Relaxed surfaces of CaHfO3 (P42mc)

Miller indices refer to the conventional cell with roughly a = 8.0 Å, c = 8.0 Å. A slab's termination, or an adsorbate's site, needn't be the most stable one. Unless it was free, the lattice is the bulk crystal's, which may come from another functional.

A (100) slab (16 Ca, 16 Hf and 48 O atoms), relaxed in r2SCAN with the first 28 atoms held:
80
Lattice="7.9998 0 0 0 8.0148 0 0 0 29.5114" pbc="T T F"
O 0.402 0 13.147
O 6.006 1.61 13.15
O 4.285 4.007 13.083
O 6.006 6.405 13.15
Hf 0.032 2.036 13.547
Hf 4.032 1.978 13.489
Hf 0.032 5.979 13.547
Hf 4.032 6.037 13.489
O 7.471 4.007 13.794
O 2.006 2.375 13.915
O 2.006 5.64 13.915
O 3.679 0 13.987
Ca 1.857 0 15.525
Ca 5.857 0 15.525
O 7.679 1.538 15.525
O 4.402 2.378 15.525
Ca 2.418 4.007 15.525
Ca 5.995 4.007 15.525
O 4.402 5.637 15.525
O 7.679 6.477 15.525
O 3.679 0 17.063
O 2.006 2.375 17.134
O 2.006 5.64 17.134
O 7.471 4.007 17.255
Hf 0.032 2.036 17.503
Hf 0.032 5.979 17.503
Hf 4.032 1.978 17.561
Hf 4.032 6.037 17.561
O 7.796 1.536 7.536
O 4.341 2.476 7.532
Ca 5.946 4.007 7.524
O 4.341 5.539 7.532
O 7.796 6.479 7.536
Ca 2.633 4.007 7.596
Ca 1.557 0 7.809
Ca 6.1 0 7.857
O 3.606 0 9.009
O 2.009 2.455 9.15
O 2.009 5.559 9.15
O 7.358 4.007 9.262
Hf 4.044 1.975 9.502
Hf 0.022 2.089 9.468
Hf 0.022 5.926 9.468
Hf 4.044 6.04 9.502
O 6.013 1.511 9.807
O 6.013 6.504 9.807
O 0.446 0 9.863
O 4.324 4.007 9.981
Ca 2.017 0 11.531
Ca 6.45 0 11.531
O 3.489 1.732 11.512
O 0.255 2.44 11.522
Ca 2.259 4.007 11.483
O 0.255 5.575 11.522
O 3.489 6.282 11.512
Ca 6.212 4.007 11.581
O 0.483 0 17.868
O 6.002 1.621 17.949
O 6.002 6.394 17.949
O 4.243 4.007 17.993
Ca 2.204 4.007 19.359
O 3.456 1.668 19.513
O 0.401 2.464 19.548
O 0.401 5.55 19.548
O 3.456 6.347 19.513
Ca 6.038 4.007 19.609
Ca 1.801 0 19.793
Ca 5.984 0 19.821
O 5.971 2.128 21.048
O 5.971 5.887 21.048
O 3.852 4.007 21.09
O 7.863 0 21.156
Hf 3.903 1.964 21.401
Hf 0.023 2.107 21.446
Hf 0.023 5.908 21.446
Hf 3.903 6.05 21.401
O 4.302 0 21.654
O 1.969 1.799 21.884
O 1.969 6.215 21.884
O 7.913 4.007 22.044

A (110) slab (16 Ca, 16 Hf and 48 O atoms), relaxed in r2SCAN with the first 28 atoms held:
80
Lattice="7.9998 0 0 0 11.3346 0 0 0 26.3546" pbc="T T F"
O 0.402 3.986 11.496
O 4.402 7.349 11.496
O 3.471 1.61 11.567
O 7.471 9.725 11.567
O 0.285 1.107 12.07
O 3.679 4.58 12.09
O 7.679 6.755 12.09
O 4.285 10.228 12.07
O 6.006 2.85 12.636
O 2.006 8.485 12.636
Hf 4.032 2.829 13.136
Hf 0.032 8.506 13.136
Ca 2.224 0 13.177
Ca 6.224 0 13.177
Hf 0.032 2.829 13.218
Ca 1.857 5.667 13.177
Ca 5.857 5.667 13.177
Hf 4.032 8.506 13.218
O 2.006 2.85 13.719
O 6.006 8.485 13.719
O 4.285 1.107 14.284
O 7.679 4.58 14.265
O 3.679 6.755 14.265
O 0.285 10.228 14.284
O 7.471 1.61 14.787
O 3.471 9.725 14.787
O 4.402 3.986 14.859
O 0.402 7.349 14.859
O 0.923 7.758 6.876
O 5.418 2.317 7.064
Hf 3.682 2.705 7.542
Hf 7.39 8.392 7.682
Ca 2.07 6.096 7.978
Ca 6.186 0.465 8.134
O 7.683 10.11 8.487
O 3.397 1.329 8.75
O 3.566 4.164 8.779
O 0.625 4.587 8.76
O 3.945 7.012 8.821
O 4.706 10.016 9.045
O 0.134 1.569 9.218
O 7.404 7.376 9.249
Ca 1.831 2.885 10.133
Hf 7.996 5.635 10.334
Hf 4.086 5.695 10.313
Ca 2.567 8.436 10.289
Hf 4.005 0.029 10.37
O 5.992 0.609 10.407
Ca 6.507 2.841 10.379
O 5.994 5.074 10.415
O 1.983 6.233 10.427
Ca 5.869 8.655 10.445
Hf 0.158 11.296 10.396
O 2.042 10.67 10.468
O 1.992 0.609 15.948
O 1.994 5.074 15.94
O 5.983 6.233 15.928
Ca 1.869 8.655 15.91
O 6.042 10.67 15.886
Hf 0.005 0.029 15.984
Ca 2.507 2.841 15.975
Hf 3.996 5.635 16.021
Hf 0.086 5.695 16.042
Hf 4.157 11.296 15.959
Ca 6.566 8.436 16.066
Ca 5.831 2.885 16.222
O 4.134 1.569 17.136
O 3.404 7.376 17.105
O 0.706 10.016 17.31
O 7.945 7.012 17.534
O 7.397 1.329 17.604
O 7.566 4.164 17.576
O 4.625 4.587 17.595
O 3.683 10.11 17.868
Ca 2.186 0.465 18.221
Ca 6.07 6.096 18.376
Hf 3.39 8.392 18.672
Hf 7.682 2.705 18.813
O 1.418 2.317 19.29
O 4.923 7.758 19.478

A (100) slab (16 Ca, 16 Hf and 48 O atoms), relaxed in r2SCAN with the first 29 atoms held:
80
Lattice="7.9998 0 0 0 8.0148 0 0 0 29.484" pbc="T T F"
O 3.679 0 13.056
O 2.006 2.375 13.127
O 2.006 5.64 13.127
O 7.471 4.007 13.248
Hf 0.032 2.036 13.495
Hf 0.032 5.979 13.495
Hf 4.032 1.978 13.553
Hf 4.032 6.037 13.553
O 0.402 0 13.895
O 6.006 1.61 13.893
O 6.006 6.405 13.893
O 4.285 4.007 13.959
Ca 1.995 0 15.525
Ca 6.418 0 15.525
O 3.471 1.731 15.525
O 0.285 2.442 15.525
Ca 2.224 4.007 15.525
Ca 6.224 4.007 15.525
O 0.285 5.573 15.525
O 3.471 6.284 15.525
O 4.285 4.007 17.09
O 0.402 0 17.154
O 6.006 1.61 17.157
O 6.006 6.405 17.157
Hf 4.032 1.978 17.496
Hf 4.032 6.037 17.496
Hf 0.032 2.036 17.554
Hf 0.032 5.979 17.554
O 7.471 4.007 17.802
O 3.489 1.887 7.501
O 7.901 2.254 7.517
O 7.901 5.761 7.517
O 3.489 6.128 7.501
Ca 2.276 0 7.648
Ca 6.633 0 7.703
Ca 6.414 4.007 7.713
Ca 2.268 4.007 7.797
O 4.468 4.007 9.114
O 0.518 0 9.151
O 6.004 1.435 9.337
O 6.004 6.579 9.337
Hf 4.056 1.974 9.427
Hf 4.056 6.041 9.427
Hf 0.071 2.029 9.535
Hf 0.071 5.986 9.535
O 3.481 0 9.801
O 2.01 2.536 9.776
O 7.455 4.007 9.771
O 2.01 5.479 9.776
Ca 5.916 0 11.441
O 7.754 1.513 11.521
O 4.343 2.379 11.515
Ca 2.441 4.007 11.536
Ca 5.945 4.007 11.508
O 4.343 5.636 11.515
O 7.754 6.502 11.521
Ca 1.841 0 11.593
O 3.716 0 18.002
O 2.006 2.368 17.983
O 2.006 5.647 17.983
Ca 5.836 0 19.309
O 7.622 1.547 19.55
O 4.558 2.32 19.501
O 4.558 5.695 19.501
O 7.622 6.468 19.55
Ca 2.04 0 19.667
Ca 2.138 4.007 19.827
Ca 6.182 4.007 19.815
O 4.199 0 21.08
O 2.075 1.881 21.09
O 0.185 4.007 21.1
O 2.075 6.134 21.09
Hf 0.017 1.911 21.442
Hf 4.15 2.035 21.395
Hf 4.15 5.98 21.395
Hf 0.017 6.104 21.442
O 3.77 4.007 21.623
O 6.078 2.232 21.893
O 6.078 5.783 21.893
O 0.119 0 22.015
